Relaxed structures from a DFT study of interstitial H at the Si core of the basal 30° Shockley partial in SiC (P63mc)

They can include metastable forms and reference structures, such as a clean host or a free molecule. Learned potentials proposed many of the starting structures, and made any amorphous part.

The defect in the perfect supercell (C448HSi448, net moment 1 μB), relaxed in r2SCAN:
897
Lattice="18.6574 -20.1532 -1.5388 18.6574 20.1532 1.5388 0 0 12.3107" pbc="T T T"
Si 17.77 -17.63 0.008
C 17.769 -15.736 0.002
Si 15.993 -15.113 0.002
Si 21.326 -15.114 0.001
C 15.994 -13.225 0.001
C 21.325 -13.226 0.001
Si 14.216 -12.595 0
Si 19.548 -12.595 0
Si 24.879 -12.596 0
C 14.217 -10.701 0
C 19.548 -10.7 0
C 24.879 -10.701 0
Si 10.663 -10.077 0
Si 15.994 -10.077 0
Si 21.325 -10.077 0
Si 26.655 -10.077 0
C 10.663 -8.189 0
C 15.994 -8.188 0
C 21.325 -8.188 0
C 26.655 -8.189 0
Si 7.11 -7.558 0
Si 12.44 -7.558 0
Si 17.771 -7.557 0
Si 23.102 -7.558 0
Si 28.432 -7.558 0
C 7.11 -5.664 0
C 12.44 -5.663 0
C 17.771 -5.663 0
C 23.102 -5.663 0
C 28.432 -5.663 0
Si 5.333 -5.04 0
Si 10.664 -5.039 0
Si 15.994 -5.039 0
Si 21.325 -5.039 0
Si 26.655 -5.039 0
Si 31.986 -5.04 0.001
C 5.334 -3.151 0
C 10.664 -3.151 0
C 15.994 -3.151 0
C 21.325 -3.151 0
C 26.655 -3.151 0
C 31.985 -3.151 0.001
Si 3.557 -2.521 0
Si 8.887 -2.52 0
Si 14.217 -2.52 0
Si 19.548 -2.519 0
Si 24.878 -2.519 0
Si 30.209 -2.52 0.001
C 3.559 -0.626 0.001
C 8.887 -0.625 0
C 14.217 -0.625 0
C 19.548 -0.625 0
C 24.878 -0.625 0
C 30.208 -0.625 0.001
C 35.529 -0.641 0.019
Si 5.335 -0.001 0.001
Si 10.664 -0.001 0
Si 15.994 -0.001 0
Si 21.325 -0.001 0
Si 26.655 -0.001 0
Si 31.984 -0.001 0.001
C 18.659 -18.266 1.542
Si 20.437 -17.634 1.539
C 15.104 -15.739 1.54
C 20.436 -15.739 1.539
Si 18.659 -15.114 1.54
C 13.328 -13.227 1.539
C 18.66 -13.226 1.539
C 23.991 -13.227 1.539
Si 16.883 -12.595 1.539
Si 22.214 -12.595 1.539
C 11.552 -10.701 1.539
C 16.883 -10.7 1.539
C 22.213 -10.701 1.539
Si 13.328 -10.077 1.539
Si 18.66 -10.077 1.539
Si 23.99 -10.077 1.539
C 7.998 -8.189 1.539
C 13.329 -8.188 1.539
C 18.659 -8.188 1.539
C 23.99 -8.189 1.539
C 29.321 -8.189 1.539
Si 9.775 -7.558 1.539
Si 15.105 -7.557 1.539
Si 20.436 -7.557 1.539
Si 25.767 -7.558 1.539
C 9.775 -5.663 1.539
C 15.106 -5.663 1.539
C 20.436 -5.663 1.539
C 25.767 -5.663 1.539
C 31.097 -5.664 1.539
Si 7.998 -5.04 1.539
Si 13.329 -5.039 1.539
Si 18.659 -5.039 1.539
Si 23.99 -5.039 1.539
Si 29.32 -5.04 1.539
C 7.999 -3.151 1.539
C 13.329 -3.151 1.539
C 18.659 -3.15 1.539
C 23.99 -3.15 1.539
C 29.32 -3.151 1.539
Si 6.222 -2.52 1.539
Si 11.552 -2.52 1.539
Si 16.883 -2.519 1.539
Si 22.213 -2.519 1.539
Si 27.543 -2.52 1.539
Si 32.873 -2.521 1.54
C 0.892 -0.626 1.541
C 6.223 -0.625 1.54
C 11.552 -0.625 1.539
C 16.883 -0.625 1.539
C 22.213 -0.625 1.539
C 27.543 -0.625 1.539
C 32.871 -0.625 1.541
Si 2.668 -0.002 1.54
Si 7.999 -0.001 1.539
Si 13.329 -0.001 1.539
Si 18.659 -0.001 1.539
Si 23.99 -0.001 1.539
Si 29.319 -0.001 1.539
Si 34.647 -0.002 1.546
C 2.671 1.888 1.541
C 7.999 1.888 1.539
C 13.329 1.887 1.539
C 18.659 1.888 1.539
C 23.989 1.888 1.539
C 29.319 1.888 1.54
C 34.65 1.888 1.54
Si 4.447 2.519 1.54
Si 9.776 2.519 1.539
Si 15.106 2.519 1.539
Si 20.436 2.519 1.539
Si 25.766 2.519 1.539
Si 31.095 2.519 1.54
C 4.445 4.414 1.539
C 9.776 4.413 1.539
C 15.106 4.413 1.539
C 20.436 4.413 1.539
C 25.766 4.413 1.539
C 31.096 4.414 1.54
Si 7.999 5.037 1.539
Si 13.329 5.037 1.539
Si 18.659 5.037 1.539
Si 23.99 5.037 1.539
Si 29.32 5.037 1.539
C 7.998 6.926 1.539
C 13.329 6.926 1.539
C 18.659 6.925 1.539
C 23.99 6.926 1.539
C 29.32 6.926 1.539
Si 11.552 7.557 1.539
Si 16.882 7.556 1.539
Si 22.213 7.557 1.539
Si 27.543 7.557 1.539
C 11.552 9.451 1.539
C 16.883 9.451 1.539
C 22.213 9.451 1.539
C 27.544 9.452 1.539
Si 13.329 10.075 1.539
Si 18.659 10.075 1.539
Si 23.99 10.075 1.539
C 13.328 11.963 1.539
C 18.659 11.963 1.539
C 23.99 11.964 1.539
Si 15.105 12.594 1.539
Si 20.436 12.594 1.539
C 15.105 14.488 1.54
C 20.437 14.488 1.539
Si 18.66 15.111 1.54
C 18.659 16.999 1.54
Si 16.881 17.624 1.542
Si 17.77 -17.634 3.078
C 17.77 -15.739 3.078
Si 15.993 -15.115 3.078
Si 21.325 -15.116 3.078
C 15.994 -13.226 3.078
C 21.325 -13.227 3.078
Si 14.217 -12.596 3.078
Si 19.548 -12.595 3.078
Si 24.879 -12.596 3.078
C 14.217 -10.701 3.078
C 19.548 -10.7 3.078
C 24.879 -10.701 3.078
Si 10.663 -10.078 3.078
Si 15.994 -10.077 3.078
Si 21.325 -10.077 3.078
Si 26.655 -10.078 3.078
C 10.663 -8.189 3.078
C 15.994 -8.188 3.078
C 21.325 -8.188 3.078
C 26.655 -8.189 3.078
Si 7.11 -7.558 3.078
Si 12.44 -7.558 3.078
Si 17.771 -7.557 3.078
Si 23.102 -7.558 3.078
Si 28.432 -7.558 3.078
C 7.11 -5.663 3.078
C 12.44 -5.663 3.078
C 17.771 -5.663 3.078
C 23.102 -5.663 3.078
C 28.432 -5.663 3.078
Si 5.333 -5.04 3.078
Si 10.664 -5.039 3.078
Si 15.994 -5.039 3.078
Si 21.325 -5.039 3.078
Si 26.655 -5.039 3.078
Si 31.985 -5.04 3.078
C 5.333 -3.151 3.078
C 10.664 -3.151 3.078
C 15.994 -3.151 3.078
C 21.325 -3.15 3.078
C 26.655 -3.151 3.078
C 31.985 -3.151 3.078
Si 3.556 -2.52 3.078
Si 8.887 -2.52 3.078
Si 14.217 -2.52 3.078
Si 19.548 -2.519 3.078
Si 24.878 -2.52 3.078
Si 30.208 -2.52 3.078
C 3.557 -0.625 3.078
C 8.888 -0.625 3.078
C 14.217 -0.625 3.078
C 19.548 -0.625 3.078
C 24.878 -0.625 3.078
C 30.207 -0.625 3.078
C 35.539 -0.626 3.08
Si 0.002 -0.002 3.078
Si 5.334 -0.001 3.078
Si 10.664 -0.001 3.078
Si 15.994 -0.001 3.078
Si 21.325 -0.001 3.078
Si 26.654 -0.001 3.078
Si 31.983 -0.001 3.079
C 5.335 1.887 3.079
C 10.664 1.887 3.078
C 15.994 1.887 3.078
C 21.324 1.888 3.078
C 26.654 1.888 3.078
C 31.984 1.888 3.079
Si 7.111 2.519 3.078
Si 12.441 2.519 3.078
Si 17.771 2.519 3.078
Si 23.101 2.519 3.078
Si 28.431 2.519 3.078
Si 33.761 2.519 3.079
C 7.11 4.413 3.078
C 12.441 4.413 3.078
C 17.771 4.413 3.078
C 23.101 4.413 3.078
C 28.431 4.414 3.078
Si 5.334 5.038 3.078
Si 10.664 5.037 3.078
Si 15.994 5.037 3.078
Si 21.325 5.037 3.078
Si 26.655 5.037 3.078
Si 31.985 5.038 3.078
C 10.664 6.926 3.078
C 15.994 6.925 3.078
C 21.325 6.926 3.078
C 26.655 6.926 3.078
Si 8.887 7.557 3.078
Si 14.217 7.556 3.078
Si 19.548 7.556 3.078
Si 24.878 7.557 3.078
Si 30.209 7.557 3.078
C 8.886 9.452 3.078
C 14.217 9.451 3.078
C 19.548 9.451 3.078
C 24.878 9.451 3.078
Si 10.663 10.075 3.078
Si 15.994 10.074 3.078
Si 21.325 10.075 3.078
Si 26.655 10.075 3.078
C 15.994 11.963 3.078
C 21.325 11.963 3.078
Si 12.44 12.595 3.078
Si 17.771 12.594 3.078
Si 23.102 12.595 3.078
C 17.77 14.488 3.078
C 23.102 14.49 3.078
Si 15.993 15.11 3.079
Si 21.325 15.113 3.078
C 15.992 16.997 3.081
C 21.325 17.002 3.078
Si 19.548 17.633 3.078
C 18.659 -18.266 4.614
Si 20.437 -17.634 4.617
C 15.104 -15.739 4.616
C 20.436 -15.739 4.617
Si 18.659 -15.114 4.616
C 13.328 -13.227 4.617
C 18.66 -13.226 4.616
C 23.991 -13.227 4.617
Si 16.882 -12.595 4.617
Si 22.214 -12.595 4.616
C 11.552 -10.701 4.617
C 16.883 -10.7 4.617
C 22.213 -10.701 4.617
Si 13.328 -10.077 4.617
Si 18.66 -10.077 4.617
Si 23.99 -10.077 4.617
C 7.998 -8.189 4.617
C 13.329 -8.188 4.617
C 18.659 -8.188 4.617
C 23.99 -8.189 4.617
C 29.32 -8.189 4.617
Si 9.775 -7.558 4.617
Si 15.105 -7.557 4.617
Si 20.436 -7.557 4.617
Si 25.767 -7.558 4.617
C 9.775 -5.663 4.617
C 15.106 -5.663 4.617
C 20.436 -5.663 4.617
C 25.767 -5.663 4.617
C 31.097 -5.664 4.617
Si 7.998 -5.04 4.617
Si 13.329 -5.039 4.617
Si 18.659 -5.039 4.617
Si 23.99 -5.039 4.617
Si 29.32 -5.04 4.617
C 7.999 -3.151 4.617
C 13.329 -3.151 4.617
C 18.659 -3.15 4.617
C 23.99 -3.15 4.617
C 29.32 -3.151 4.617
Si 6.222 -2.52 4.617
Si 11.552 -2.52 4.617
Si 16.883 -2.519 4.617
Si 22.213 -2.519 4.617
Si 27.543 -2.52 4.617
Si 32.874 -2.52 4.617
C 0.891 -0.625 4.617
C 6.223 -0.625 4.617
C 11.553 -0.625 4.617
C 16.883 -0.625 4.617
C 22.213 -0.625 4.617
C 27.542 -0.625 4.617
C 32.873 -0.625 4.617
Si 2.668 -0.001 4.617
Si 7.999 -0.001 4.617
Si 13.329 -0.001 4.617
Si 18.659 -0.001 4.617
Si 23.989 -0.001 4.617
Si 29.319 -0.001 4.617
Si 34.65 -0.001 4.617
C 2.668 1.888 4.617
C 8 1.888 4.617
C 13.329 1.887 4.617
C 18.659 1.888 4.617
C 23.989 1.888 4.617
C 29.319 1.888 4.617
C 34.65 1.888 4.617
Si 4.445 2.519 4.617
Si 9.776 2.519 4.617
Si 15.106 2.519 4.617
Si 20.436 2.519 4.617
Si 25.766 2.519 4.617
Si 31.096 2.519 4.617
C 4.445 4.414 4.617
C 9.776 4.413 4.617
C 15.106 4.413 4.617
C 20.436 4.413 4.617
C 25.766 4.413 4.617
C 31.096 4.414 4.617
Si 7.999 5.037 4.617
Si 13.329 5.037 4.617
Si 18.659 5.037 4.617
Si 23.99 5.037 4.617
Si 29.32 5.037 4.617
C 7.998 6.926 4.617
C 13.329 6.926 4.617
C 18.659 6.925 4.617
C 23.99 6.926 4.617
C 29.32 6.926 4.617
Si 11.552 7.557 4.617
Si 16.883 7.556 4.617
Si 22.213 7.557 4.617
Si 27.543 7.557 4.617
C 11.552 9.451 4.617
C 16.883 9.451 4.617
C 22.213 9.451 4.617
C 27.544 9.452 4.617
Si 13.329 10.075 4.617
Si 18.659 10.075 4.617
Si 23.99 10.075 4.617
C 13.328 11.963 4.617
C 18.659 11.963 4.617
C 23.99 11.964 4.617
Si 15.105 12.594 4.617
Si 20.436 12.595 4.617
C 15.104 14.488 4.618
C 20.436 14.489 4.617
Si 18.659 15.113 4.617
C 18.659 17.002 4.617
Si 16.882 17.632 4.617
Si 17.769 -17.63 6.148
C 17.769 -15.736 6.154
Si 15.993 -15.113 6.154
Si 21.326 -15.114 6.155
C 15.994 -13.225 6.155
C 21.325 -13.226 6.155
Si 14.216 -12.595 6.156
Si 19.548 -12.595 6.155
Si 24.879 -12.596 6.155
C 14.217 -10.701 6.156
C 19.548 -10.7 6.156
C 24.879 -10.701 6.156
Si 10.663 -10.077 6.156
Si 15.994 -10.077 6.156
Si 21.325 -10.077 6.155
Si 26.655 -10.078 6.156
C 10.663 -8.189 6.156
C 15.994 -8.188 6.156
C 21.325 -8.188 6.156
C 26.655 -8.189 6.156
Si 7.11 -7.558 6.156
Si 12.44 -7.558 6.156
Si 17.771 -7.557 6.156
Si 23.102 -7.558 6.156
Si 28.432 -7.558 6.156
C 7.11 -5.663 6.156
C 12.44 -5.663 6.156
C 17.771 -5.663 6.156
C 23.102 -5.663 6.156
C 28.432 -5.663 6.156
Si 5.333 -5.04 6.156
Si 10.664 -5.039 6.156
Si 15.994 -5.039 6.156
Si 21.325 -5.039 6.156
Si 26.655 -5.039 6.156
Si 31.985 -5.04 6.156
C 5.333 -3.151 6.156
C 10.664 -3.151 6.156
C 15.994 -3.151 6.156
C 21.325 -3.151 6.156
C 26.655 -3.151 6.156
C 31.985 -3.151 6.155
Si 3.556 -2.52 6.155
Si 8.887 -2.52 6.156
Si 14.217 -2.52 6.156
Si 19.548 -2.519 6.156
Si 24.878 -2.52 6.156
Si 30.208 -2.52 6.156
C 3.557 -0.625 6.155
C 8.888 -0.625 6.155
C 14.217 -0.625 6.156
C 19.548 -0.625 6.156
C 24.878 -0.625 6.156
C 30.207 -0.625 6.155
C 35.539 -0.626 6.154
Si 0.002 -0.002 6.155
Si 5.334 -0.001 6.155
Si 10.664 -0.001 6.156
Si 15.994 -0.001 6.156
Si 21.325 -0.001 6.156
Si 26.654 -0.001 6.156
Si 31.983 -0.001 6.155
C 5.335 1.887 6.155
C 10.664 1.887 6.156
C 15.994 1.887 6.156
C 21.324 1.888 6.156
C 26.654 1.888 6.155
C 31.984 1.888 6.155
Si 7.111 2.519 6.155
Si 12.441 2.519 6.156
Si 17.771 2.519 6.156
Si 23.101 2.519 6.156
Si 28.431 2.519 6.155
Si 33.761 2.519 6.155
C 7.11 4.413 6.155
C 12.441 4.413 6.156
C 17.771 4.413 6.156
C 23.101 4.413 6.156
C 28.431 4.414 6.156
Si 5.334 5.038 6.155
Si 10.664 5.037 6.156
Si 15.994 5.037 6.156
Si 21.325 5.037 6.156
Si 26.655 5.037 6.156
Si 31.985 5.038 6.156
C 10.664 6.926 6.156
C 15.994 6.925 6.156
C 21.325 6.926 6.156
C 26.655 6.926 6.156
Si 8.887 7.557 6.156
Si 14.217 7.556 6.156
Si 19.548 7.557 6.156
Si 24.878 7.557 6.156
Si 30.209 7.557 6.156
C 8.886 9.452 6.156
C 14.217 9.451 6.156
C 19.548 9.451 6.156
C 24.878 9.452 6.156
Si 10.663 10.075 6.156
Si 15.994 10.074 6.156
Si 21.325 10.075 6.156
Si 26.655 10.075 6.156
C 15.994 11.963 6.156
C 21.325 11.964 6.156
Si 12.44 12.595 6.156
Si 17.771 12.594 6.156
Si 23.102 12.595 6.156
C 17.77 14.489 6.156
C 23.102 14.49 6.156
Si 15.993 15.113 6.156
Si 21.325 15.113 6.155
C 15.993 17.001 6.156
C 21.325 17.002 6.156
Si 19.548 17.633 6.156
C 18.671 -18.25 7.675
Si 20.444 -17.63 7.691
C 15.104 -15.736 7.693
C 20.439 -15.736 7.695
Si 18.659 -15.115 7.694
C 13.328 -13.226 7.694
C 18.66 -13.226 7.694
C 23.991 -13.227 7.694
Si 16.882 -12.595 7.695
Si 22.214 -12.595 7.694
C 11.551 -10.701 7.695
C 16.882 -10.701 7.695
C 22.213 -10.7 7.694
Si 13.328 -10.077 7.694
Si 18.66 -10.077 7.694
Si 23.99 -10.077 7.694
C 7.998 -8.189 7.694
C 13.329 -8.188 7.694
C 18.659 -8.188 7.694
C 23.99 -8.189 7.694
C 29.321 -8.189 7.694
Si 9.775 -7.558 7.694
Si 15.105 -7.557 7.694
Si 20.436 -7.557 7.694
Si 25.767 -7.558 7.694
C 9.775 -5.663 7.694
C 15.106 -5.663 7.694
C 20.436 -5.663 7.694
C 25.767 -5.663 7.694
C 31.097 -5.664 7.694
Si 7.998 -5.04 7.694
Si 13.329 -5.039 7.694
Si 18.659 -5.039 7.694
Si 23.99 -5.039 7.694
Si 29.32 -5.04 7.695
C 7.999 -3.151 7.694
C 13.329 -3.151 7.694
C 18.659 -3.15 7.694
C 23.99 -3.15 7.694
C 29.32 -3.151 7.695
Si 6.222 -2.52 7.694
Si 11.552 -2.52 7.694
Si 16.883 -2.519 7.694
Si 22.213 -2.519 7.694
Si 27.543 -2.52 7.694
Si 32.873 -2.521 7.694
C 0.892 -0.626 7.692
C 6.223 -0.625 7.694
C 11.552 -0.625 7.695
C 16.883 -0.625 7.694
C 22.213 -0.625 7.694
C 27.543 -0.625 7.694
C 32.871 -0.625 7.693
Si 2.668 -0.002 7.694
Si 7.999 -0.001 7.694
Si 13.329 -0.001 7.694
Si 18.659 -0.001 7.694
Si 23.99 -0.001 7.694
Si 29.319 -0.001 7.694
Si 34.647 -0.002 7.688
C 2.671 1.888 7.693
C 7.999 1.887 7.694
C 13.329 1.887 7.694
C 18.659 1.888 7.694
C 23.989 1.888 7.694
C 29.319 1.888 7.694
C 34.65 1.888 7.694
Si 4.447 2.519 7.693
Si 9.776 2.519 7.694
Si 15.106 2.519 7.695
Si 20.436 2.519 7.694
Si 25.766 2.519 7.694
Si 31.095 2.519 7.693
C 4.445 4.414 7.694
C 9.776 4.413 7.694
C 15.106 4.413 7.694
C 20.436 4.413 7.694
C 25.766 4.413 7.694
C 31.096 4.414 7.694
Si 7.999 5.037 7.694
Si 13.329 5.037 7.695
Si 18.659 5.037 7.694
Si 23.99 5.037 7.694
Si 29.32 5.037 7.694
C 7.998 6.926 7.694
C 13.329 6.926 7.694
C 18.659 6.925 7.694
C 23.99 6.926 7.694
C 29.32 6.926 7.694
Si 11.552 7.557 7.694
Si 16.883 7.556 7.694
Si 22.213 7.557 7.694
Si 27.543 7.557 7.694
C 11.552 9.451 7.694
C 16.883 9.451 7.694
C 22.213 9.451 7.694
C 27.544 9.452 7.694
Si 13.329 10.075 7.694
Si 18.659 10.075 7.694
Si 23.99 10.075 7.694
C 13.328 11.963 7.694
C 18.659 11.963 7.694
C 23.99 11.964 7.694
Si 15.105 12.594 7.694
Si 20.436 12.595 7.694
C 15.104 14.488 7.694
C 20.436 14.489 7.694
Si 18.659 15.113 7.694
C 18.659 17.002 7.694
Si 16.882 17.632 7.694
Si 17.771 -17.637 9.233
C 17.771 -15.735 9.233
Si 15.993 -15.115 9.233
Si 21.327 -15.113 9.233
C 15.993 -13.226 9.233
C 21.326 -13.225 9.233
Si 14.217 -12.595 9.233
Si 19.548 -12.595 9.233
Si 24.879 -12.596 9.233
C 14.217 -10.701 9.233
C 19.548 -10.7 9.233
C 24.879 -10.701 9.233
Si 10.663 -10.077 9.233
Si 15.994 -10.077 9.233
Si 21.325 -10.077 9.233
Si 26.655 -10.078 9.233
C 10.663 -8.189 9.233
C 15.994 -8.188 9.233
C 21.325 -8.188 9.233
C 26.655 -8.189 9.233
Si 7.11 -7.558 9.233
Si 12.44 -7.558 9.233
Si 17.771 -7.557 9.233
Si 23.102 -7.558 9.233
Si 28.432 -7.558 9.233
C 7.11 -5.664 9.233
C 12.44 -5.663 9.233
C 17.771 -5.663 9.233
C 23.102 -5.663 9.233
C 28.432 -5.663 9.233
Si 5.333 -5.04 9.233
Si 10.664 -5.039 9.233
Si 15.994 -5.039 9.233
Si 21.325 -5.039 9.233
Si 26.655 -5.039 9.233
Si 31.986 -5.04 9.233
C 5.334 -3.151 9.233
C 10.664 -3.151 9.233
C 15.994 -3.151 9.233
C 21.325 -3.151 9.233
C 26.655 -3.151 9.233
C 31.986 -3.151 9.233
Si 3.557 -2.521 9.233
Si 8.887 -2.52 9.233
Si 14.217 -2.52 9.233
Si 19.548 -2.519 9.233
Si 24.878 -2.519 9.233
Si 30.209 -2.52 9.233
C 3.559 -0.626 9.232
C 8.887 -0.625 9.233
C 14.217 -0.625 9.233
C 19.548 -0.625 9.233
C 24.878 -0.625 9.233
C 30.208 -0.625 9.233
C 35.529 -0.641 9.216
Si 0.001 0 9.236
Si 5.335 -0.001 9.232
Si 10.664 -0.001 9.233
Si 15.994 -0.001 9.233
Si 21.325 -0.001 9.233
Si 26.655 -0.001 9.233
Si 31.984 -0.001 9.233
C 5.335 1.888 9.233
C 10.664 1.887 9.233
C 15.994 1.887 9.233
C 21.325 1.888 9.233
C 26.654 1.888 9.233
C 31.982 1.888 9.232
Si 7.111 2.519 9.233
Si 12.441 2.519 9.233
Si 17.771 2.519 9.233
Si 23.101 2.519 9.233
Si 28.431 2.519 9.233
Si 33.756 2.523 9.229
C 7.111 4.414 9.233
C 12.441 4.413 9.233
C 17.771 4.413 9.233
C 23.101 4.413 9.233
C 28.432 4.414 9.233
Si 5.334 5.038 9.233
Si 10.664 5.037 9.233
Si 15.994 5.037 9.233
Si 21.325 5.037 9.233
Si 26.655 5.037 9.233
Si 31.984 5.039 9.233
C 10.664 6.926 9.233
C 15.994 6.925 9.233
C 21.325 6.926 9.233
C 26.655 6.926 9.233
Si 8.887 7.557 9.233
Si 14.217 7.556 9.233
Si 19.548 7.556 9.233
Si 24.878 7.557 9.233
Si 30.208 7.557 9.233
C 8.886 9.452 9.233
C 14.217 9.451 9.233
C 19.548 9.451 9.233
C 24.878 9.451 9.233
Si 10.663 10.075 9.233
Si 15.994 10.074 9.233
Si 21.325 10.075 9.233
Si 26.655 10.075 9.233
C 15.994 11.963 9.233
C 21.325 11.963 9.233
Si 12.44 12.595 9.233
Si 17.771 12.594 9.233
Si 23.102 12.595 9.233
C 17.77 14.488 9.233
C 23.102 14.49 9.233
Si 15.993 15.11 9.232
Si 21.325 15.113 9.233
C 15.992 16.997 9.231
C 21.325 17.002 9.233
Si 19.548 17.633 9.233
C 18.671 -18.249 10.792
Si 20.444 -17.63 10.775
C 15.104 -15.736 10.774
C 20.439 -15.736 10.772
Si 18.659 -15.115 10.772
C 13.328 -13.226 10.772
C 18.66 -13.226 10.773
C 23.991 -13.227 10.772
Si 16.882 -12.595 10.772
Si 22.214 -12.595 10.772
C 11.551 -10.701 10.772
C 16.882 -10.701 10.772
C 22.213 -10.7 10.772
Si 13.328 -10.077 10.772
Si 18.66 -10.077 10.772
Si 23.99 -10.077 10.772
C 7.998 -8.189 10.772
C 13.329 -8.188 10.772
C 18.659 -8.188 10.772
C 23.99 -8.188 10.772
C 29.321 -8.189 10.772
Si 9.775 -7.558 10.772
Si 15.105 -7.557 10.772
Si 20.436 -7.557 10.772
Si 25.767 -7.558 10.772
C 9.775 -5.663 10.772
C 15.106 -5.663 10.772
C 20.436 -5.663 10.772
C 25.767 -5.663 10.772
C 31.097 -5.664 10.772
Si 7.998 -5.04 10.772
Si 13.329 -5.039 10.772
Si 18.659 -5.039 10.772
Si 23.99 -5.039 10.772
Si 29.32 -5.04 10.772
C 7.999 -3.151 10.772
C 13.329 -3.151 10.772
C 18.659 -3.15 10.772
C 23.99 -3.15 10.772
C 29.32 -3.151 10.772
Si 6.222 -2.52 10.772
Si 11.552 -2.52 10.772
Si 16.883 -2.519 10.772
Si 22.213 -2.519 10.772
Si 27.543 -2.52 10.772
Si 32.874 -2.52 10.772
C 0.912 -0.641 10.772
C 6.223 -0.625 10.772
C 11.552 -0.625 10.772
C 16.883 -0.625 10.772
C 22.213 -0.625 10.772
C 27.543 -0.625 10.772
C 32.871 -0.626 10.772
Si 2.676 -0.002 10.772
Si 7.999 -0.001 10.772
Si 13.329 -0.001 10.772
Si 18.659 -0.001 10.772
Si 23.99 -0.001 10.772
Si 29.32 -0.001 10.772
Si 34.654 0 10.773
H 36.426 0.644 10.772
C 2.669 1.888 10.772
C 7.999 1.888 10.772
C 13.329 1.887 10.772
C 18.659 1.888 10.772
C 23.99 1.888 10.772
C 29.319 1.888 10.772
C 34.628 1.904 10.772
Si 4.447 2.519 10.772
Si 9.776 2.519 10.772
Si 15.106 2.519 10.772
Si 20.436 2.519 10.772
Si 25.766 2.519 10.772
Si 31.096 2.519 10.772
C 4.446 4.414 10.772
C 9.776 4.413 10.772
C 15.106 4.413 10.772
C 20.436 4.413 10.772
C 25.767 4.413 10.772
C 31.097 4.414 10.772
Si 7.999 5.037 10.772
Si 13.329 5.037 10.772
Si 18.659 5.037 10.772
Si 23.99 5.037 10.772
Si 29.32 5.037 10.772
C 7.998 6.926 10.772
C 13.329 6.926 10.772
C 18.659 6.925 10.772
C 23.99 6.926 10.772
C 29.32 6.926 10.772
Si 11.552 7.557 10.772
Si 16.882 7.556 10.772
Si 22.213 7.557 10.772
Si 27.543 7.557 10.772
C 11.552 9.451 10.772
C 16.883 9.451 10.772
C 22.213 9.451 10.772
C 27.544 9.452 10.772
Si 13.329 10.075 10.772
Si 18.659 10.075 10.772
Si 23.99 10.075 10.772
C 13.328 11.963 10.772
C 18.659 11.963 10.772
C 23.99 11.964 10.772
Si 15.105 12.594 10.772
Si 20.436 12.594 10.772
C 15.105 14.488 10.772
C 20.437 14.488 10.772
Si 18.66 15.111 10.772
C 18.66 16.999 10.772
Si 16.881 17.624 10.77
Si 0.001 0 12.308
C 5.335 1.888 12.311
C 10.664 1.887 12.311
C 15.994 1.887 12.311
C 21.325 1.888 12.311
C 26.654 1.888 12.311
C 31.982 1.888 12.313
Si 7.111 2.519 12.311
Si 12.441 2.519 12.311
Si 17.771 2.519 12.311
Si 23.101 2.519 12.311
Si 28.431 2.519 12.311
Si 33.756 2.523 12.316
C 7.111 4.414 12.311
C 12.441 4.413 12.311
C 17.771 4.413 12.311
C 23.101 4.413 12.311
C 28.432 4.414 12.311
Si 5.334 5.038 12.311
Si 10.664 5.037 12.311
Si 15.994 5.037 12.311
Si 21.325 5.037 12.311
Si 26.655 5.037 12.311
Si 31.984 5.039 12.311
C 10.664 6.926 12.311
C 15.994 6.925 12.311
C 21.325 6.926 12.311
C 26.655 6.926 12.311
Si 8.887 7.557 12.311
Si 14.217 7.556 12.311
Si 19.548 7.556 12.311
Si 24.878 7.557 12.311
Si 30.208 7.558 12.311
C 8.886 9.452 12.311
C 14.217 9.451 12.311
C 19.548 9.451 12.311
C 24.878 9.451 12.311
Si 10.663 10.075 12.311
Si 15.994 10.074 12.311
Si 21.325 10.075 12.311
Si 26.655 10.075 12.311
C 15.994 11.963 12.311
C 21.325 11.963 12.311
Si 12.44 12.595 12.311
Si 17.771 12.594 12.311
Si 23.102 12.594 12.311
C 17.771 14.488 12.311
C 23.103 14.488 12.311
Si 15.993 15.111 12.311
Si 21.326 15.11 12.311
C 15.993 16.999 12.311
C 21.328 16.997 12.311
Si 19.55 17.624 12.311
